Relaxed structures: IrY on amorphous Al2O3

The learned potential PET-MAD made the oxide and the electrode by melting and quenching. DFT then relaxed the atoms toward forces of 0.1 eV/Å.

A periodic stack of oxide and electrode (Al58Ir26O87Y25), relaxed in r2SCAN:
196
Lattice="10.5 0 0 0 10.5 0 0 0 26.8236" pbc="T T T"
O 7.235 8.939 0.003
Al 9.096 9.061 0.042
O 6.499 3.85 0.237
Al 3.229 6.241 0.266
O 9.375 5.137 0.416
Al 0.791 0.809 0.459
Al 6.221 2.103 0.454
O 6.792 6.318 0.453
O 4.437 1.744 0.634
O 3.306 4.526 0.635
Al 4.04 10.49 0.806
O 2.207 10.204 0.873
Al 3.124 2.909 0.987
O 1.476 6.495 1.022
Al 7.712 4.921 1.078
Al 1.607 8.332 1.109
Al 6.104 7.914 1.182
O 10.264 8.669 1.418
Al 0.046 5.739 1.599
O 4.488 6.998 1.561
O 5.358 9.732 1.714
O 0.119 1.492 1.952
O 6.68 1.69 2.115
O 7.082 7.972 2.638
O 8.475 10.131 2.552
O 2.676 2.701 2.738
O 7.795 4.385 2.748
O 9.386 6.608 2.66
Al 6.705 10.459 2.744
O 0.564 4.486 2.754
O 2.417 8.174 2.774
Al 8.945 8.397 2.849
Al 0.916 2.752 2.917
Al 3.758 6.949 3.213
Al 9.671 0.75 3.388
Al 7.002 2.914 3.481
O 3.07 5.385 3.776
Al 8.506 5.642 3.866
O 5.284 3.184 3.986
O 8.275 1.74 4.063
Al 1.443 8.605 4.129
O 0.202 9.85 4.122
Al 3.481 3.541 4.225
O 0.289 1.955 4.344
Al 1.191 5.311 4.306
Al 6.615 7.995 4.39
O 6.319 9.871 4.422
O 4.672 7.738 4.607
O 8.559 8.264 4.613
O 7.005 6.215 4.68
O 1.036 7.023 4.845
O 9.787 5.153 4.951
O 1.77 3.906 5.253
O 7.309 3.545 5.401
O 2.264 9.368 5.487
O 3.786 2.336 5.723
Al 5.507 2.83 5.843
Al 8.339 1.96 5.85
Al 0.696 2.649 5.9
Al 6.751 5.128 6.036
Al 0.699 10.303 5.969
O 9.321 0.355 6.12
Al 3.697 8.436 6.075
Al 8.859 9.106 6.121
Al 6.153 10.184 6.185
O 6.62 1.397 6.377
O 5.175 4.55 6.417
O 1.453 1.256 6.7
O 9.636 3.086 6.663
Al 9.5 4.914 6.675
Al 1.041 7.182 6.686
O 2.801 7.104 6.843
O 0.016 8.719 6.843
O 7.239 8.861 6.765
O 4.654 9.656 6.911
O 7.958 5.582 7.218
Al 3.103 1.844 7.336
O 0.265 5.812 7.509
Y 3.641 5.157 7.885
Y 6.951 7.237 8.603
Ir 4.22 2.668 9.253
Y 4.668 10.211 9.363
Ir 4.356 7.09 9.717
Y 10.283 8.885 9.752
Y 7.254 1.925 9.962
Y 10.107 4.973 10.068
Ir 5.504 4.872 10.236
Ir 2.557 8.683 10.493
Y 1.855 1.586 10.615
Ir 7.418 9.165 10.622
Ir 7.76 4.282 11.313
Ir 7.83 6.784 11.292
Ir 9.316 0.254 11.528
Y 2.587 5.729 11.537
Ir 9.783 2.697 11.807
Ir 10.479 7.04 11.841
Ir 6.422 0.42 12.099
Ir 3.854 0.181 12.238
Y 4.649 2.933 12.16
Y 5.05 8.082 12.195
Y 1.206 9.433 12.725
Ir 1.473 3.386 12.858
Ir 7.37 2.488 13.14
Y 8.54 8.582 13.527
Y 6.303 5.34 13.704
Y 9.675 4.976 13.844
Ir 3.437 4.914 13.929
Y 9.709 1.453 14.542
Ir 3.437 9.146 14.54
Y 2.776 1.534 14.617
Y 5.982 0.171 14.954
Y 1.865 6.863 15.096
Ir 4.928 7.3 15.322
Ir 0.841 9.64 15.384
Ir 1.283 3.856 15.542
Ir 6.831 2.973 15.582
Ir 9.636 7.267 15.912
Ir 7.8 5.351 16.048
Ir 8.479 9.845 16.037
Y 4.4 4.527 16.396
Ir 9.307 3.342 16.592
Ir 4.504 1.734 16.744
Y 6.984 7.698 17.172
Y 3.509 9.591 17.284
Y 1.503 2.002 17.65
Ir 9.087 1.071 17.799
Y 10.313 5.435 17.852
Y 10.443 9.176 17.903
Y 6.699 2.117 18.367
O 6.551 7.408 19.534
O 3.617 8.617 19.45
O 1.069 2.622 19.682
O 1.411 5.36 19.844
Al 10.032 1.724 19.902
O 9.371 6.455 19.928
Al 2.107 9.504 20.011
Al 4.948 7.762 20.188
O 0.38 8.539 20.258
O 6.175 3.119 20.374
O 4.53 5.918 20.469
Al 7.856 6.949 20.631
Al 0.508 6.692 20.686
Al 0.781 3.883 20.909
Al 5.724 4.699 21.031
Al 2.899 5.529 21.159
O 9.698 2.993 21.278
O 10.058 0.586 21.42
O 2.156 7.189 21.412
Al 9.763 9.339 21.38
O 8.155 8.557 21.501
O 5.285 9.057 21.521
O 2.463 3.823 21.656
O 7.143 5.631 21.738
O 2.327 10.183 21.673
O 7.271 0.821 21.831
Al 6.098 2.244 22.002
O 0.27 5.396 22.017
Al 6.867 9.614 22.247
Al 8.801 1.828 22.34
Al 3.959 10.037 22.304
O 4.515 1.281 22.43
O 5.004 3.808 22.459
Al 3.345 2.688 22.73
O 7.523 3.011 22.938
O 3.573 5.918 22.953
O 10.458 9.215 22.973
Al 2.651 7.367 23.077
Al 0.757 0.387 23.155
Al 7.582 4.74 23.301
O 1.8 1.842 23.51
O 3.55 8.793 23.623
Al 0.262 5.551 23.715
O 9.562 1.185 23.856
O 6.653 9.572 23.949
Al 4.474 4.894 24.029
O 1.194 7.036 24.057
O 9.05 5.213 24.218
O 3.476 3.448 24.413
O 6.266 5.01 24.456
Al 0.325 8.531 24.525
O 1.47 9.911 24.823
O 0.773 4.309 24.929
Al 1.895 2.917 24.981
Al 3.064 9.223 25.283
Al 8.764 1.301 25.457
O 4.317 5.916 25.631
O 9.648 8.046 25.616
Al 6.329 9.912 25.58
Al 9.637 4.327 25.688
O 6.987 1.055 25.998
O 4.538 9.963 25.966
O 9.002 2.843 26.082
Al 5.87 5.312 26.159
O 9.758 0.213 26.491
O 2.705 7.978 26.472
O 1.786 2.211 26.641

A periodic stack of oxide and electrode (Al58Ir26O87Y25), relaxed in r2SCAN:
196
Lattice="10.5 0 0 0 10.5 0 0 0 27.1203" pbc="T T T"
O 10.119 7.676 0.004
O 5.835 0.164 0.072
Al 5.778 8.95 0.081
O 6.799 4.417 0.323
Al 5.093 4.377 0.406
O 0.323 1.959 0.52
O 7.474 8.461 0.546
Al 0.579 3.717 0.658
Al 2.397 5.647 0.802
Al 5.668 1.59 0.973
O 4.385 8.507 1.007
O 0.418 9.876 1.055
Al 7.885 3.758 1.474
O 2.158 3.999 1.54
O 7.348 2.021 1.648
O 9.641 4.261 1.571
Al 0.219 8.168 1.733
O 1.475 6.799 1.81
Al 0.68 0.893 1.951
O 4.78 4.383 2.19
Al 7.633 8.065 2.268
O 4.646 1.749 2.439
O 9.194 7.236 2.429
O 2.215 1.354 2.618
Al 3.341 3.149 2.6
O 6.146 7.166 2.637
Al 4.55 8.036 2.638
Al 8.039 0.88 2.864
O 7.68 4.83 2.945
Al 9.368 5.506 2.914
O 9.802 0.933 3.004
Al 5.993 5.421 3.081
O 7.528 9.645 3.096
Al 3.64 0.596 3.325
O 3.596 6.777 3.373
Al 1.807 6.914 3.578
O 0.826 8.45 3.584
O 4.207 9.45 3.704
O 0.264 5.514 4.077
O 2.764 3.618 4.28
O 7.875 1.583 4.453
O 5.484 5.394 4.708
Al 9.754 1.226 4.86
O 10.391 2.803 4.923
O 3.687 1.184 4.968
Al 1.083 3.968 4.965
Al 7.62 9.326 4.962
Al 3.938 6.258 5.224
O 7.618 7.652 5.245
Al 0.313 9.22 5.155
O 9.224 9.987 5.212
O 2.159 6.491 5.265
O 1.005 0.311 5.462
Al 4.6 9.424 5.525
O 6.192 10.252 5.561
Al 3.789 2.913 5.667
Al 6.803 1.472 5.855
O 5.615 2.816 5.854
Al 0.479 6.336 5.923
O 4.596 7.714 5.986
Al 5.757 4.55 6.236
Al 2.494 0.729 6.279
O 3.966 4.703 6.448
O 0.445 8.04 6.416
O 0.969 4.706 6.632
O 9.361 5.984 6.619
O 3.475 9.889 6.831
O 2.674 2.347 6.947
Al 7.801 6.942 6.856
O 7.893 1.428 7.154
O 6.796 5.46 7.212
Al 9.908 4.741 7.825
Y 2.679 4.181 8.339
Y 4.231 8.189 8.279
Y 10.268 7.994 8.605
Y 8.067 0.513 8.993
Ir 7.411 8.276 9.02
Y 6.605 5.607 9.474
Ir 4.949 3.261 10.033
Ir 9.39 5.595 10.009
Ir 3.836 5.846 10.216
Y 10.456 2.933 10.443
Y 3.261 0.925 10.618
Ir 7.572 3.274 10.649
Ir 2.801 8.496 10.577
Ir 5.521 9.061 10.6
Ir 0.674 9.863 10.588
Ir 6.072 0.99 10.845
Ir 2.557 3.598 11.266
Y 1.2 6.163 11.496
Y 8.777 8.457 11.521
Ir 0.38 0.878 12.516
Y 4.756 6.911 12.576
Y 8.145 1.615 12.707
Y 5.208 3.38 12.747
Y 8.623 5.001 12.883
Ir 0.634 3.287 13.226
Y 1.935 9.151 13.184
Ir 2.884 1.649 13.421
Y 5.35 10.267 13.405
Ir 10.181 7.448 13.608
Ir 2.78 4.647 13.696
Ir 9.723 10.198 14.441
Ir 2.838 6.943 14.646
Ir 6.343 5.581 14.708
Ir 6.91 3.161 15.121
Y 7.966 7.886 15.167
Ir 4.878 1.603 15.301
Ir 7.466 0.55 15.435
Y 0.529 5.53 15.367
Ir 3.629 9.47 15.433
Y 9.546 2.501 15.521
Y 1.935 0.973 15.921
Y 4.143 4.318 15.948
Ir 0.608 8.559 15.928
Ir 5.223 7.441 15.986
Ir 8.39 4.945 16.354
Y 5.591 10.143 17.257
Y 2.814 7.722 17.413
Y 9.346 10.073 17.462
Ir 9.744 7.266 17.662
Y 6.974 6.493 18.068
Y 10.195 4.591 18.599
O 3.296 7.966 19.717
O 5.24 10.391 19.8
O 8.895 3.329 20.014
Al 9.393 7.547 20.023
O 1.485 5.309 20.08
O 6.929 5.588 20.171
Al 2.054 6.922 20.397
O 5.862 2.881 20.55
Al 7.353 3.897 20.482
O 0.641 8.002 20.526
Al 3.995 9.376 20.559
O 0.835 2.603 20.657
O 2.498 10.452 20.673
O 10.156 0.298 20.836
Al 6.056 1.081 20.822
O 8.304 8.615 20.891
Al 9.636 2.085 21.048
Al 0.957 9.639 21.038
O 7.796 1.076 21.118
O 3.183 3.017 21.081
Al 1.688 4.055 21.226
Al 2.17 1.568 21.293
Al 4.67 3.761 21.561
O 4.686 5.54 21.646
Al 8.645 10.108 21.605
Al 6.483 5.877 21.858
O 2.341 6.874 22.163
O 4.34 8.786 22.233
O 7.255 4.275 22.296
O 9.666 6.647 22.321
O 5.269 0.858 22.407
Al 4.08 6.97 22.726
O 0.875 9.167 22.736
O 9.714 2.735 22.756
Al 0.726 7.394 22.776
O 1.544 1.233 22.923
O 1.689 4.123 23.012
O 6.076 6.999 23.129
O 9.077 10.37 23.321
O 4.631 3.487 23.355
Al 8.289 3.446 23.549
Al 4.732 9.966 23.662
Al 0.361 0.013 23.805
Al 5.513 2.009 23.757
Al 0.872 2.659 23.85
Al 9.25 6.285 24.007
Al 3.155 4.309 24.086
O 7.262 2.019 24.201
O 6.515 9.678 24.228
O 3.697 6.022 24.301
O 0.429 6.783 24.45
Al 6.669 7.912 24.481
Al 7.925 0.324 24.595
O 8.823 4.724 24.552
O 4.457 1.007 24.721
O 3.725 8.886 24.77
O 8.333 7.601 24.946
O 0.084 1.505 24.951
O 2.458 3.047 25.131
O 0.777 9.613 25.311
Al 3.962 7.056 25.773
O 5.65 7.659 25.9
Al 2.427 9.357 25.876
Al 3.439 1.78 25.954
Al 0.762 6.807 26.129
O 8.845 10.303 26.059
O 2.335 7.592 26.414
Al 8.771 8.556 26.44
Al 0.246 0.496 26.454
O 2.447 0.484 26.575
O 1.043 5.181 26.788
O 4.615 2.692 27.037
O 3.943 5.64 27.015

A periodic stack of oxide and electrode (Al58Ir26O87Y25), relaxed in r2SCAN:
196
Lattice="10.5 0 0 0 10.5 0 0 0 26.9863" pbc="T T T"
Al 1.365 8.428 0.167
Al 3.479 1.444 0.291
O 4.294 2.993 0.281
O 7.8 9.792 0.381
O 5.541 7.838 0.582
O 4.923 0.23 0.695
Al 9.113 5.503 0.665
Al 1.881 5.82 0.657
Al 4.288 9.099 0.804
O 8.646 3.783 0.901
Al 9.519 9.751 1.142
Al 6.597 0.293 1.207
Al 5.755 3.398 1.186
O 8.097 6.722 1.231
O 9.621 0.974 1.287
O 6.916 2.008 1.274
O 0.231 5.418 1.316
O 2.21 7.38 1.475
O 0.96 9.697 1.534
Al 1.005 1.178 1.697
O 5.587 5.24 1.654
Al 6.483 6.773 1.744
Al 8.69 2.329 1.956
O 2.844 1.399 2.083
O 2.41 4.847 2.268
O 0.297 2.723 2.453
Al 4.119 5.003 2.65
O 3.934 9.146 2.557
Al 0.753 4.392 2.7
O 9.365 8.971 2.758
O 4.721 3.385 2.942
O 6.66 9.996 2.855
Al 2.937 7.762 3
Al 0.533 9.433 3.281
Al 3.59 2.139 3.491
O 4.085 6.542 3.543
O 6.724 7.376 3.459
O 0.741 0.597 3.625
O 8.084 2.158 3.575
Al 7.818 8.817 3.602
Al 5.062 9.947 3.729
O 1.58 8.194 4.04
O 4.99 1.166 4.156
Al 0.411 2.225 4.305
O 0.04 4.17 4.325
Al 6.64 2.036 4.554
O 2.288 2.779 4.608
Al 5.37 7.199 4.705
O 5.011 8.846 5.016
O 8.454 9.287 5.196
O 6.422 3.528 5.43
O 9.981 6.775 5.504
Al 1.167 7.351 5.578
O 1.804 5.726 5.716
O 10.012 1.571 5.766
Al 10.275 5.021 5.855
Al 2.326 4.046 5.973
O 5.309 6.106 5.975
Al 8.707 0.341 6.131
O 7.326 1.394 6.109
Al 5.37 4.485 6.427
Al 9.289 8.199 6.461
O 0.655 8.702 6.568
O 8.769 4.627 6.685
Al 7.669 3.146 6.848
O 3.815 3.722 6.83
O 0.826 3.681 6.893
Al 10.438 2.209 7.405
O 8.188 7.299 7.485
O 9.195 9.854 7.54
O 6.54 4.345 7.815
O 1.04 0.968 8.023
O 8.823 2.432 8.112
Al 8.041 5.615 8.104
Al 0.517 9.704 8.122
Y 3.04 2.027 8.561
Y 8.329 8.38 9.455
Y 5.266 4.963 9.701
Ir 0.547 8.12 9.994
Y 0.804 5.31 10.238
Y 8.19 2.918 10.3
Y 3.261 8.409 10.43
Ir 8.301 5.763 10.593
Ir 3.011 3.529 10.79
Ir 5.446 2.474 10.941
Ir 3.501 0.782 10.967
Ir 6.083 7.388 11.151
Ir 0.076 9.613 11.845
Y 5.922 10.175 11.833
Y 1.043 1.778 11.857
Ir 3.58 5.88 11.855
Ir 8.745 0.652 12.56
Y 6.553 5.086 12.839
Ir 1.567 4.414 12.868
Ir 9.531 5.573 12.887
Ir 6.868 2.326 12.959
Y 8.449 8.112 13.031
Ir 2.769 9.851 12.958
Y 1.368 7.314 13.157
Ir 4.517 7.876 13.254
Y 4.065 2.073 13.664
Y 9.383 3.13 14.205
Y 3.737 5.303 14.644
Y 0.297 10.482 14.652
Ir 4.636 10.064 14.792
Ir 1.605 2.572 14.86
Y 7.129 0.575 15.159
Ir 6.11 3.785 15.276
Ir 1.092 5.123 15.433
Y 6.011 7.668 15.666
Y 2.722 8.462 16.051
Y 8.739 5.694 16.166
Ir 0.282 7.452 16.198
Ir 2.749 0.728 16.411
Ir 8.586 8.784 16.456
Ir 7.979 3.089 16.951
Ir 0.38 10.079 17.243
Ir 5.116 10.121 17.32
Y 0.436 2.587 17.504
Y 4.591 2.49 17.551
Ir 5.873 5.214 17.586
Y 2.674 5.381 17.823
Ir 4.59 7.764 18.103
Y 8.211 0.606 18.18
O 2.574 3.313 18.692
Al 0.14 6.981 18.667
Y 7.371 7.696 18.737
O 9.015 6.111 18.84
Al 7.97 4.548 18.917
Y 2.426 9.905 19.061
O 1.352 5.853 19.491
O 0.552 8.412 19.698
Al 4.89 6.156 19.864
O 0.176 2.711 20.005
Al 1.905 2.842 20.262
O 8.616 0.764 20.385
O 2.46 1.169 20.546
O 8.174 3.911 20.67
Al 9.183 2.398 20.861
O 7.903 8.336 20.894
O 6.292 5.997 20.982
Al 2.085 5.787 21.082
O 3.649 6.627 21.32
Al 0.852 8.49 21.369
Al 8.54 9.873 21.451
O 2.168 4.062 21.618
O 2.484 9.239 21.561
Al 7.118 4.679 21.903
Al 3.086 0.527 22.031
O 1.007 6.857 22.04
Al 6.902 7.346 21.953
O 10.156 9.487 22.23
Al 3.783 8.129 22.426
O 5.6 8.276 22.62
O 9.213 2.134 22.674
O 6.299 3.468 22.744
O 7.445 10.299 22.749
O 3.571 2.085 22.753
O 7.682 6.102 22.99
O 4.095 10.104 23.144
Al 2.64 3.629 23.4
Al 5.144 2.511 23.592
Al 5.854 9.93 23.562
O 9.959 4.953 23.704
Al 0.685 6.225 23.657
Al 8.016 1.195 23.873
Al 9.981 3.201 23.902
O 2.191 5.356 23.959
Al 10.36 9.374 24.002
O 3.073 7.931 24.093
O 6.201 1.203 24.211
O 1.19 2.667 24.201
O 10.048 7.556 24.191
O 4.117 3.652 24.489
Al 8.666 6.332 24.454
O 1.352 10.186 24.494
O 8.975 10.246 24.742
Al 3.436 9.619 24.907
O 8.68 2.589 25.029
Al 3.009 6.428 25.184
O 5.304 9.178 25.151
Al 1.705 1.276 25.254
O 4.858 6.221 25.32
O 7.568 7.646 25.293
O 3.425 0.892 25.476
Al 5.828 7.599 25.744
O 8.758 5.301 25.909
Al 8.473 9.017 25.935
Al 4.59 4.393 26.012
O 1.46 6.911 26.139
Al 7.987 3.701 26.199
O 6.314 4.004 26.432
O 3.1 5.179 26.594
O 2.972 9.078 26.623
O 10.058 8.754 26.733
O 1.561 1.543 26.98
